Relaxed surfaces of Lu2Ru2O7 (Fd-3m)

Miller indices refer to the conventional cell with roughly a = 10.1 Å. A slab's termination, or an adsorbate's site, needn't be the most stable one. Unless it was free, the lattice is the bulk crystal's, which may come from another functional.

A (211) slab (16 Lu, 56 O and 16 Ru atoms), relaxed in r2SCAN with the first 32 atoms held:
88
Lattice="7.1086 0 0 0 17.4084 0 0 0 23.4535" pbc="T T F"
O 0 0.505 10.398
O 0 13.561 10.398
Lu 0.017 2.895 10.701
Ru 3.562 2.895 10.701
O 3.554 9.423 10.701
Lu 3.537 11.599 10.701
Ru 7.101 11.599 10.701
O 3.554 13.775 10.701
O 0 5.285 11.004
O 0 9.637 11.004
O 2.024 3.821 11.585
O 5.07 3.833 11.576
O 2.039 16.889 11.576
O 5.085 16.877 11.585
Ru 1.777 5.802 11.722
Ru 5.331 5.789 11.731
Lu 1.777 14.486 11.737
Lu 5.331 14.514 11.717
O 1.516 7.758 11.878
O 5.578 7.77 11.869
O 1.531 12.123 11.869
O 5.593 12.11 11.878
O 3.554 1.954 12.449
O 3.554 6.306 12.449
O 0 2.168 12.752
Ru 0.008 8.696 12.752
Lu 3.572 8.696 12.752
O 0 15.225 12.752
Ru 3.546 17.401 12.752
Lu 7.091 17.401 12.752
O 3.554 11.087 13.055
O 3.554 15.439 13.055
O 1.149 13.853 7.222
O 5.584 13.913 7.663
O 5.782 0.266 7.874
O 1.563 0.566 7.885
Lu 1.986 2.642 8.032
Ru 1.374 12.306 8.259
O 3.575 7.858 8.531
O 3.194 12.484 8.467
O 0.346 3.717 8.566
Ru 7.049 14.375 8.627
O 7.106 7.94 8.654
Lu 3.729 14.62 8.723
Ru 3.537 5.984 8.811
O 3.43 4.015 8.931
Lu 7.091 5.818 8.882
O 3.611 16.765 9.263
O 1.492 10.807 9.442
O 1.536 15.357 9.396
Ru 5.402 0.053 9.519
O 5.612 11.045 9.567
O 5.694 15.427 9.63
Ru 1.777 17.336 9.619
Lu 1.749 8.612 9.725
Lu 5.41 8.799 9.697
O 5.225 6.21 9.766
O 1.863 6.257 9.771
O 2.027 1.905 9.975
O 5.033 1.922 9.955
O 1.478 9.669 13.5
O 5.582 9.687 13.478
Lu 5.304 2.98 13.729
O 5.417 5.334 13.683
O 1.671 5.381 13.688
Lu 1.856 2.792 13.757
Ru 5.332 11.663 13.835
O 2.139 13.573 13.823
O 2.059 0.546 13.887
Ru 1.847 11.539 13.934
O 5.044 0.786 14.01
O 5.091 13.642 14.059
O 0.057 12.236 14.19
O 6.984 7.576 14.522
Ru 7.091 5.607 14.643
Lu 3.536 5.773 14.571
Lu 0.174 14.381 14.731
O 3.552 3.651 14.8
Ru 3.495 14.624 14.828
O 0.02 3.733 14.923
O 3.9 7.874 14.888
O 6.748 16.518 14.984
Ru 4.926 16.694 15.189
Lu 5.541 8.949 15.421
O 5.119 11.025 15.569
O 2.229 11.326 15.58
O 2.031 15.083 15.794
O 4.706 15.148 16.229

A (211) slab (16 Lu, 56 O and 16 Ru atoms), relaxed in r2SCAN with the first 50 atoms held:
88
Lattice="7.1086 0 0 0 17.4084 0 0 0 23.4535" pbc="T T F"
O 1.149 13.853 5.972
O 5.584 13.913 6.413
O 5.782 0.266 6.624
O 1.563 0.566 6.635
Lu 1.986 2.642 6.782
Ru 1.374 12.306 7.009
O 3.194 12.484 7.217
O 0.346 3.717 7.316
O 3.575 7.858 7.281
O 7.106 7.94 7.404
Ru 7.049 14.375 7.377
Lu 3.729 14.62 7.473
Lu 7.091 5.818 7.632
Ru 3.537 5.984 7.561
O 3.43 4.015 7.681
O 3.611 16.765 8.013
O 1.536 15.357 8.146
O 1.492 10.807 8.192
Ru 5.402 0.053 8.269
O 5.612 11.045 8.317
Lu 5.41 8.799 8.447
O 5.694 15.427 8.38
Ru 1.777 17.336 8.369
O 5.225 6.21 8.516
O 1.863 6.257 8.521
Lu 1.749 8.612 8.475
O 2.027 1.905 8.725
O 5.033 1.922 8.705
O 0 0.505 9.148
O 0 13.561 9.148
Lu 0.017 2.895 9.451
Ru 3.562 2.895 9.451
O 3.554 9.423 9.451
Lu 3.537 11.599 9.451
Ru 7.101 11.599 9.451
O 3.554 13.775 9.451
O 0 5.285 9.754
O 0 9.637 9.754
O 2.024 3.821 10.335
O 5.07 3.833 10.326
O 2.039 16.889 10.326
O 5.085 16.877 10.335
Ru 1.777 5.802 10.472
Ru 5.331 5.789 10.481
Lu 1.777 14.486 10.487
Lu 5.331 14.514 10.467
O 1.516 7.758 10.628
O 5.578 7.77 10.619
O 1.531 12.123 10.619
O 5.593 12.11 10.628
O 3.547 6.365 11.125
O 3.583 1.983 11.162
O 0.006 2.147 11.439
Ru 0.016 8.686 11.495
Lu 3.471 8.786 11.547
O 0.036 15.144 11.498
Lu 0.102 17.388 11.487
Ru 3.549 0.05 11.566
O 3.525 11.094 11.813
O 3.407 15.453 11.835
O 5.581 9.69 12.22
O 1.463 9.668 12.271
O 1.674 5.391 12.432
O 5.426 5.354 12.421
Lu 1.846 2.858 12.484
Lu 5.32 3.002 12.461
O 2.049 0.606 12.645
Ru 5.318 11.666 12.574
O 2.108 13.559 12.595
Ru 1.821 11.554 12.701
O 5.054 13.647 12.745
O 4.981 0.858 12.822
O 0.032 12.244 12.953
Lu 3.546 5.813 13.272
O 6.986 7.577 13.28
Ru 7.094 5.622 13.397
O 3.558 3.687 13.511
Lu 0.137 14.392 13.501
O 0.029 3.734 13.638
O 3.878 7.903 13.633
Ru 3.469 14.597 13.579
O 6.754 16.553 13.649
Ru 4.905 16.674 13.842
Lu 5.533 8.966 14.159
O 5.098 11.034 14.313
O 2.211 11.312 14.341
O 2.029 15.033 14.59
O 4.787 15.126 14.896

A (211) slab with OH added as an adsorbate (1 H, 16 Lu, 57 O and 16 Ru atoms, net moment 0.9 μB), relaxed in r2SCAN with the first 50 atoms held:
90
Lattice="7.1086 0 0 0 17.4084 0 0 0 23.4535" pbc="T T F"
O 1.149 13.853 5.972
O 5.584 13.913 6.413
O 5.782 0.266 6.624
O 1.563 0.566 6.635
Lu 1.986 2.642 6.782
Ru 1.374 12.306 7.009
O 3.194 12.484 7.217
O 0.346 3.717 7.316
O 3.575 7.858 7.281
O 7.106 7.94 7.404
Ru 7.049 14.375 7.377
Lu 3.729 14.62 7.473
Lu 7.091 5.818 7.632
Ru 3.537 5.984 7.561
O 3.43 4.015 7.681
O 3.611 16.765 8.013
O 1.536 15.357 8.146
O 1.492 10.807 8.192
Ru 5.402 0.053 8.269
O 5.612 11.045 8.317
Lu 5.41 8.799 8.447
O 5.694 15.427 8.38
Ru 1.777 17.336 8.369
O 5.225 6.21 8.516
O 1.863 6.257 8.521
Lu 1.749 8.612 8.475
O 2.027 1.905 8.725
O 5.033 1.922 8.705
O 0 0.505 9.148
O 0 13.561 9.148
Lu 0.017 2.895 9.451
Ru 3.562 2.895 9.451
O 3.554 9.423 9.451
Lu 3.537 11.599 9.451
Ru 7.101 11.599 9.451
O 3.554 13.775 9.451
O 0 5.285 9.754
O 0 9.637 9.754
O 2.024 3.821 10.335
O 5.07 3.833 10.326
O 2.039 16.889 10.326
O 5.085 16.877 10.335
Ru 1.777 5.802 10.472
Ru 5.331 5.789 10.481
Lu 1.777 14.486 10.487
Lu 5.331 14.514 10.467
O 1.516 7.758 10.628
O 5.578 7.77 10.619
O 1.531 12.123 10.619
O 5.593 12.11 10.628
O 3.543 6.36 11.127
O 3.628 1.982 11.171
Lu 0.143 17.402 11.38
Ru 3.525 0.04 11.54
O 7.091 2.147 11.451
Ru 0.006 8.683 11.478
Lu 3.487 8.753 11.506
O 0.012 15.158 11.551
O 3.577 11.095 11.821
O 3.504 15.44 11.89
O 1.517 9.733 12.132
O 5.505 5.326 12.331
O 5.606 9.659 12.26
O 1.588 5.403 12.427
Lu 1.834 2.897 12.478
Lu 5.318 3.016 12.456
O 2.058 13.507 12.499
O 2.024 0.628 12.597
Ru 1.831 11.508 12.681
Ru 5.296 11.604 12.652
O 4.991 0.779 12.91
O 5.037 13.579 12.981
O 7.105 12.104 13.066
O 7.046 7.633 13.203
Lu 3.618 5.821 13.301
O 3.556 3.69 13.481
Ru 7.094 5.692 13.543
O 3.704 7.969 13.512
Lu 0.174 14.233 13.476
Ru 3.35 14.504 13.62
O 0.014 3.784 13.712
O 0.03 16.502 13.941
Lu 5.431 8.757 14.199
Ru 5.449 16.934 14.179
O 5.022 10.886 14.341
O 2.235 11.407 14.319
O 1.962 14.651 14.732
O 5.421 6.274 14.845
O 4.498 15.608 14.835
H 5.526 5.825 15.689

A (211) slab with OH added as an adsorbate (1 H, 16 Lu, 57 O and 16 Ru atoms, net moment 1 μB), relaxed in r2SCAN with the first 50 atoms held:
90
Lattice="7.1086 0 0 0 17.4084 0 0 0 23.4535" pbc="T T F"
O 1.149 13.853 5.972
O 5.584 13.913 6.413
O 5.782 0.266 6.624
O 1.563 0.566 6.635
Lu 1.986 2.642 6.782
Ru 1.374 12.306 7.009
O 3.194 12.484 7.217
O 0.346 3.717 7.316
O 3.575 7.858 7.281
O 7.106 7.94 7.404
Ru 7.049 14.375 7.377
Lu 3.729 14.62 7.473
Lu 7.091 5.818 7.632
Ru 3.537 5.984 7.561
O 3.43 4.015 7.681
O 3.611 16.765 8.013
O 1.536 15.357 8.146
O 1.492 10.807 8.192
Ru 5.402 0.053 8.269
O 5.612 11.045 8.317
Lu 5.41 8.799 8.447
O 5.694 15.427 8.38
Ru 1.777 17.336 8.369
O 5.225 6.21 8.516
O 1.863 6.257 8.521
Lu 1.749 8.612 8.475
O 2.027 1.905 8.725
O 5.033 1.922 8.705
O 0 0.505 9.148
O 0 13.561 9.148
Lu 0.017 2.895 9.451
Ru 3.562 2.895 9.451
O 3.554 9.423 9.451
Lu 3.537 11.599 9.451
Ru 7.101 11.599 9.451
O 3.554 13.775 9.451
O 0 5.285 9.754
O 0 9.637 9.754
O 2.024 3.821 10.335
O 5.07 3.833 10.326
O 2.039 16.889 10.326
O 5.085 16.877 10.335
Ru 1.777 5.802 10.472
Ru 5.331 5.789 10.481
Lu 1.777 14.486 10.487
Lu 5.331 14.514 10.467
O 1.516 7.758 10.628
O 5.578 7.77 10.619
O 1.531 12.123 10.619
O 5.593 12.11 10.628
O 3.544 6.348 11.134
O 3.606 1.98 11.172
Lu 0.153 17.384 11.415
O 7.086 2.137 11.459
Ru 0.008 8.687 11.478
Lu 3.481 8.77 11.512
O 0.018 15.138 11.514
Ru 3.536 0.035 11.558
O 3.576 11.092 11.821
O 3.485 15.429 11.841
O 1.508 9.736 12.153
O 5.511 5.334 12.342
O 5.608 9.667 12.257
O 1.571 5.411 12.428
Lu 1.83 2.892 12.478
Lu 5.311 3.012 12.462
O 2.082 13.531 12.511
O 2.027 0.607 12.611
Ru 1.833 11.521 12.676
Ru 5.301 11.617 12.653
O 4.891 0.837 12.932
O 5.038 13.6 13.001
O 7.106 12.127 13.056
O 7.043 7.631 13.21
Lu 3.612 5.829 13.303
O 3.545 3.703 13.472
Ru 7.073 5.692 13.529
O 3.707 7.976 13.514
Lu 0.188 14.258 13.466
Ru 3.372 14.58 13.607
O 0.008 3.788 13.713
O 6.943 16.492 13.778
Ru 5.183 16.748 13.99
Lu 5.434 8.773 14.198
O 5.034 10.892 14.342
O 2.238 11.451 14.317
O 1.955 14.758 14.692
O 5.412 6.26 14.841
O 4.355 15.651 15.079
H 5.52 5.798 15.677

A (211) slab with OH added as an adsorbate (1 H, 16 Lu, 57 O and 16 Ru atoms, net moment 1 μB), relaxed in r2SCAN with the first 50 atoms held:
90
Lattice="7.1086 0 0 0 17.4084 0 0 0 23.4535" pbc="T T F"
O 1.149 13.853 5.972
O 5.584 13.913 6.413
O 5.782 0.266 6.624
O 1.563 0.566 6.635
Lu 1.986 2.642 6.782
Ru 1.374 12.306 7.009
O 3.194 12.484 7.217
O 0.346 3.717 7.316
O 3.575 7.858 7.281
O 7.106 7.94 7.404
Ru 7.049 14.375 7.377
Lu 3.729 14.62 7.473
Lu 7.091 5.818 7.632
Ru 3.537 5.984 7.561
O 3.43 4.015 7.681
O 3.611 16.765 8.013
O 1.536 15.357 8.146
O 1.492 10.807 8.192
Ru 5.402 0.053 8.269
O 5.612 11.045 8.317
Lu 5.41 8.799 8.447
O 5.694 15.427 8.38
Ru 1.777 17.336 8.369
O 5.225 6.21 8.516
O 1.863 6.257 8.521
Lu 1.749 8.612 8.475
O 2.027 1.905 8.725
O 5.033 1.922 8.705
O 0 0.505 9.148
O 0 13.561 9.148
Lu 0.017 2.895 9.451
Ru 3.562 2.895 9.451
O 3.554 9.423 9.451
Lu 3.537 11.599 9.451
Ru 7.101 11.599 9.451
O 3.554 13.775 9.451
O 0 5.285 9.754
O 0 9.637 9.754
O 2.024 3.821 10.335
O 5.07 3.833 10.326
O 2.039 16.889 10.326
O 5.085 16.877 10.335
Ru 1.777 5.802 10.472
Ru 5.331 5.789 10.481
Lu 1.777 14.486 10.487
Lu 5.331 14.514 10.467
O 1.516 7.758 10.628
O 5.578 7.77 10.619
O 1.531 12.123 10.619
O 5.593 12.11 10.628
O 3.542 6.364 11.127
O 3.626 1.97 11.188
Lu 0.087 0.01 11.318
O 7.103 2.156 11.443
Ru 3.52 0.023 11.55
Ru 0.004 8.686 11.478
Lu 3.487 8.738 11.502
O 0.021 15.187 11.592
O 3.576 11.102 11.828
O 3.491 15.423 11.836
O 1.525 9.734 12.119
O 5.504 5.312 12.326
O 5.598 9.659 12.259
O 1.594 5.391 12.426
Lu 1.836 2.89 12.483
Lu 5.324 2.998 12.463
O 2.111 13.48 12.502
O 2.009 0.589 12.612
Ru 1.849 11.497 12.709
Ru 5.289 11.605 12.655
O 5.11 0.694 12.85
O 5.035 13.587 13.012
O 0.008 12.068 13.072
O 7.047 7.632 13.199
Lu 3.625 5.808 13.301
O 3.564 3.674 13.483
Ru 7.101 5.687 13.546
O 3.706 7.959 13.51
Lu 0.173 14.189 13.496
Ru 3.354 14.581 13.606
O 0.015 3.778 13.713
Ru 5.176 16.738 14.12
Lu 5.431 8.75 14.198
O 5.012 10.887 14.34
O 2.235 11.317 14.34
O 6.802 16.136 14.423
O 1.967 14.546 14.73
O 5.426 6.27 14.843
O 3.937 15.985 15.071
H 5.534 5.833 15.691

A (211) slab with OH added as an adsorbate (1 H, 16 Lu, 57 O and 16 Ru atoms, net moment 1 μB), relaxed in r2SCAN with the first 50 atoms held:
90
Lattice="7.1086 0 0 0 17.4084 0 0 0 23.4535" pbc="T T F"
O 1.149 13.853 5.972
O 5.584 13.913 6.413
O 5.782 0.266 6.624
O 1.563 0.566 6.635
Lu 1.986 2.642 6.782
Ru 1.374 12.306 7.009
O 3.194 12.484 7.217
O 0.346 3.717 7.316
O 3.575 7.858 7.281
O 7.106 7.94 7.404
Ru 7.049 14.375 7.377
Lu 3.729 14.62 7.473
Lu 7.091 5.818 7.632
Ru 3.537 5.984 7.561
O 3.43 4.015 7.681
O 3.611 16.765 8.013
O 1.536 15.357 8.146
O 1.492 10.807 8.192
Ru 5.402 0.053 8.269
O 5.612 11.045 8.317
Lu 5.41 8.799 8.447
O 5.694 15.427 8.38
Ru 1.777 17.336 8.369
O 5.225 6.21 8.516
O 1.863 6.257 8.521
Lu 1.749 8.612 8.475
O 2.027 1.905 8.725
O 5.033 1.922 8.705
O 0 0.505 9.148
O 0 13.561 9.148
Lu 0.017 2.895 9.451
Ru 3.562 2.895 9.451
O 3.554 9.423 9.451
Lu 3.537 11.599 9.451
Ru 7.101 11.599 9.451
O 3.554 13.775 9.451
O 0 5.285 9.754
O 0 9.637 9.754
O 2.024 3.821 10.335
O 5.07 3.833 10.326
O 2.039 16.889 10.326
O 5.085 16.877 10.335
Ru 1.777 5.802 10.472
Ru 5.331 5.789 10.481
Lu 1.777 14.486 10.487
Lu 5.331 14.514 10.467
O 1.516 7.758 10.628
O 5.578 7.77 10.619
O 1.531 12.123 10.619
O 5.593 12.11 10.628
O 3.611 1.981 11.165
O 3.535 6.308 11.166
Lu 0.154 17.383 11.423
Ru 3.545 0.034 11.548
O 7.09 2.139 11.451
Ru 0.021 8.689 11.502
Lu 3.499 8.769 11.545
O 0.028 15.15 11.501
O 3.53 11.094 11.817
O 3.487 15.445 11.84
O 5.598 9.717 12.218
O 1.541 5.312 12.333
O 1.472 9.66 12.26
O 5.554 5.393 12.439
Lu 1.856 2.823 12.467
Lu 5.329 3.049 12.47
O 2.129 13.546 12.537
O 2.033 0.597 12.612
Ru 5.309 11.681 12.605
Ru 1.83 11.541 12.692
O 4.885 0.862 12.926
O 0.037 12.216 12.947
O 5.08 13.674 12.984
O 7.008 7.56 13.321
Lu 3.408 5.813 13.355
O 3.553 3.698 13.458
Ru 0.073 5.625 13.52
Lu 0.223 14.312 13.471
O 3.927 7.906 13.576
Ru 3.405 14.607 13.613
O 0.026 3.724 13.719
O 6.965 16.545 13.749
Ru 5.202 16.788 13.995
Lu 5.551 8.964 14.15
O 5.09 11.033 14.327
O 2.216 11.32 14.332
O 1.986 14.784 14.707
O 1.709 5.851 14.824
O 4.394 15.682 15.087
H 1.623 5.181 15.506

A (211) slab with NH2 added as an adsorbate (2 H, 16 Lu, 1 N, 56 O and 16 Ru atoms, net moment 1 μB), relaxed in r2SCAN with the first 50 atoms held:
91
Lattice="7.1086 0 0 0 17.4084 0 0 0 23.4535" pbc="T T F"
O 1.149 13.853 5.972
O 5.584 13.913 6.413
O 5.782 0.266 6.624
O 1.563 0.566 6.635
Lu 1.986 2.642 6.782
Ru 1.374 12.306 7.009
O 3.194 12.484 7.217
O 0.346 3.717 7.316
O 3.575 7.858 7.281
O 7.106 7.94 7.404
Ru 7.049 14.375 7.377
Lu 3.729 14.62 7.473
Lu 7.091 5.818 7.632
Ru 3.537 5.984 7.561
O 3.43 4.015 7.681
O 3.611 16.765 8.013
O 1.536 15.357 8.146
O 1.492 10.807 8.192
Ru 5.402 0.053 8.269
O 5.612 11.045 8.317
Lu 5.41 8.799 8.447
O 5.694 15.427 8.38
Ru 1.777 17.336 8.369
O 5.225 6.21 8.516
O 1.863 6.257 8.521
Lu 1.749 8.612 8.475
O 2.027 1.905 8.725
O 5.033 1.922 8.705
O 0 0.505 9.148
O 0 13.561 9.148
Lu 0.017 2.895 9.451
Ru 3.562 2.895 9.451
O 3.554 9.423 9.451
Lu 3.537 11.599 9.451
Ru 7.101 11.599 9.451
O 3.554 13.775 9.451
O 0 5.285 9.754
O 0 9.637 9.754
O 2.024 3.821 10.335
O 5.07 3.833 10.326
O 2.039 16.889 10.326
O 5.085 16.877 10.335
Ru 1.777 5.802 10.472
Ru 5.331 5.789 10.481
Lu 1.777 14.486 10.487
Lu 5.331 14.514 10.467
O 1.516 7.758 10.628
O 5.578 7.77 10.619
O 1.531 12.123 10.619
O 5.593 12.11 10.628
O 3.551 6.318 11.146
O 3.629 1.98 11.166
O 7.075 2.144 11.442
Lu 0.156 17.396 11.389
Ru 3.526 0.032 11.533
Ru 0.006 8.683 11.503
Lu 3.441 8.773 11.531
O 0.023 15.17 11.535
O 3.519 11.093 11.812
O 3.503 15.458 11.882
O 5.568 9.689 12.225
O 1.446 9.665 12.264
Lu 5.29 2.977 12.444
O 5.504 5.321 12.366
O 1.528 5.429 12.425
Lu 1.828 2.874 12.462
O 2.102 13.531 12.521
O 2.02 0.636 12.588
Ru 5.297 11.658 12.601
Ru 1.816 11.53 12.695
O 4.953 0.783 12.925
O 0.024 12.192 12.958
O 5.072 13.649 12.96
Lu 3.587 5.819 13.327
O 6.936 7.56 13.344
O 3.538 3.683 13.461
Lu 0.209 14.285 13.477
Ru 6.984 5.612 13.551
O 3.758 7.963 13.555
Ru 3.384 14.535 13.627
O 0.018 3.717 13.708
O 0.042 16.559 13.884
Lu 5.434 8.931 14.153
Ru 5.454 16.943 14.182
O 5.064 11.014 14.328
O 2.218 11.317 14.332
O 1.994 14.693 14.745
O 4.546 15.614 14.883
N 5.364 5.699 14.955
H 5.319 4.746 15.316
H 5.622 6.239 15.777

A (211) slab with NH2 added as an adsorbate (2 H, 16 Lu, 1 N, 56 O and 16 Ru atoms, net moment 0.8 μB), relaxed in r2SCAN with the first 50 atoms held:
91
Lattice="7.1086 0 0 0 17.4084 0 0 0 23.4535" pbc="T T F"
O 1.149 13.853 5.972
O 5.584 13.913 6.413
O 5.782 0.266 6.624
O 1.563 0.566 6.635
Lu 1.986 2.642 6.782
Ru 1.374 12.306 7.009
O 3.194 12.484 7.217
O 0.346 3.717 7.316
O 3.575 7.858 7.281
O 7.106 7.94 7.404
Ru 7.049 14.375 7.377
Lu 3.729 14.62 7.473
Lu 7.091 5.818 7.632
Ru 3.537 5.984 7.561
O 3.43 4.015 7.681
O 3.611 16.765 8.013
O 1.536 15.357 8.146
O 1.492 10.807 8.192
Ru 5.402 0.053 8.269
O 5.612 11.045 8.317
Lu 5.41 8.799 8.447
O 5.694 15.427 8.38
Ru 1.777 17.336 8.369
O 5.225 6.21 8.516
O 1.863 6.257 8.521
Lu 1.749 8.612 8.475
O 2.027 1.905 8.725
O 5.033 1.922 8.705
O 0 0.505 9.148
O 0 13.561 9.148
Lu 0.017 2.895 9.451
Ru 3.562 2.895 9.451
O 3.554 9.423 9.451
Lu 3.537 11.599 9.451
Ru 7.101 11.599 9.451
O 3.554 13.775 9.451
O 0 5.285 9.754
O 0 9.637 9.754
O 2.024 3.821 10.335
O 5.07 3.833 10.326
O 2.039 16.889 10.326
O 5.085 16.877 10.335
Ru 1.777 5.802 10.472
Ru 5.331 5.789 10.481
Lu 1.777 14.486 10.487
Lu 5.331 14.514 10.467
O 1.516 7.758 10.628
O 5.578 7.77 10.619
O 1.531 12.123 10.619
O 5.593 12.11 10.628
O 3.538 6.395 11.087
O 3.625 1.99 11.175
Lu 0.147 17.405 11.385
Ru 3.526 0.047 11.541
O 7.083 2.158 11.467
Ru 0.019 8.683 11.475
Lu 3.536 8.769 11.519
O 0.013 15.158 11.547
O 3.588 11.103 11.827
O 3.501 15.441 11.891
O 1.547 9.735 12.111
O 5.615 9.659 12.261
O 1.53 5.337 12.356
O 5.477 5.36 12.362
Lu 1.827 2.894 12.482
Lu 5.334 3.066 12.485
O 2.057 13.5 12.499
O 2.02 0.627 12.596
Ru 1.84 11.506 12.69
Ru 5.304 11.599 12.662
O 4.969 0.809 12.924
O 5.041 13.579 12.983
O 0.004 12.097 13.077
Lu 3.49 5.807 13.173
O 0 7.657 13.182
O 3.544 3.707 13.495
O 3.791 7.885 13.543
Lu 0.168 14.236 13.473
Ru 3.349 14.505 13.618
Ru 0.017 5.732 13.67
O 0.006 3.82 13.781
O 0.018 16.511 13.915
Lu 5.5 8.729 14.237
Ru 5.437 16.946 14.164
O 5.032 10.88 14.344
O 2.236 11.38 14.327
O 1.956 14.656 14.725
O 4.49 15.619 14.828
N 5.94 6.519 15.288
H 5.197 5.899 15.612
H 6.582 6.492 16.08

A (211) slab (16 Lu, 56 O and 16 Ru atoms), relaxed in r2SCAN with the first 50 atoms held:
88
Lattice="7.1086 0 0 0 17.4084 0 0 0 23.4535" pbc="T T F"
O 1.149 13.853 5.972
O 5.584 13.913 6.413
O 5.782 0.266 6.624
O 1.563 0.566 6.635
Lu 1.986 2.642 6.782
Ru 1.374 12.306 7.009
O 3.194 12.484 7.217
O 0.346 3.717 7.316
O 3.575 7.858 7.281
O 7.106 7.94 7.404
Ru 7.049 14.375 7.377
Lu 3.729 14.62 7.473
Lu 7.091 5.818 7.632
Ru 3.537 5.984 7.561
O 3.43 4.015 7.681
O 3.611 16.765 8.013
O 1.536 15.357 8.146
O 1.492 10.807 8.192
Ru 5.402 0.053 8.269
O 5.612 11.045 8.317
Lu 5.41 8.799 8.447
O 5.694 15.427 8.38
Ru 1.777 17.336 8.369
O 5.225 6.21 8.516
O 1.863 6.257 8.521
Lu 1.749 8.612 8.475
O 2.027 1.905 8.725
O 5.033 1.922 8.705
O 0 0.505 9.148
O 0 13.561 9.148
Lu 0.017 2.895 9.451
Ru 3.562 2.895 9.451
O 3.554 9.423 9.451
Lu 3.537 11.599 9.451
Ru 7.101 11.599 9.451
O 3.554 13.775 9.451
O 0 5.285 9.754
O 0 9.637 9.754
O 2.024 3.821 10.335
O 5.07 3.833 10.326
O 2.039 16.889 10.326
O 5.085 16.877 10.335
Ru 1.777 5.802 10.472
Ru 5.331 5.789 10.481
Lu 1.777 14.486 10.487
Lu 5.331 14.514 10.467
O 1.516 7.758 10.628
O 5.578 7.77 10.619
O 1.531 12.123 10.619
O 5.593 12.11 10.628
O 3.547 6.362 11.128
O 3.627 1.983 11.17
O 7.083 2.134 11.436
Lu 0.15 17.393 11.386
Ru 3.531 0.032 11.532
Ru 0.017 8.684 11.494
Lu 3.48 8.772 11.543
O 0.023 15.167 11.535
O 3.526 11.093 11.809
O 3.51 15.459 11.884
O 5.578 9.691 12.219
O 1.475 9.645 12.271
O 5.417 5.328 12.423
O 1.673 5.393 12.432
Lu 1.847 2.835 12.477
Lu 5.301 2.988 12.463
O 2.107 13.534 12.521
O 2.025 0.619 12.596
Ru 5.304 11.663 12.6
Ru 1.823 11.529 12.688
O 4.96 0.784 12.923
O 0.03 12.197 12.952
O 5.076 13.649 12.964
Lu 3.543 5.8 13.276
O 6.981 7.56 13.273
Ru 7.091 5.603 13.387
O 3.547 3.671 13.519
Lu 0.215 14.286 13.479
O 0.031 3.714 13.631
O 3.881 7.888 13.632
Ru 3.388 14.536 13.629
O 0.049 16.559 13.886
Lu 5.537 8.946 14.155
Ru 5.462 16.948 14.186
O 5.087 11.012 14.327
O 2.217 11.304 14.327
O 1.999 14.69 14.748
O 4.551 15.618 14.88
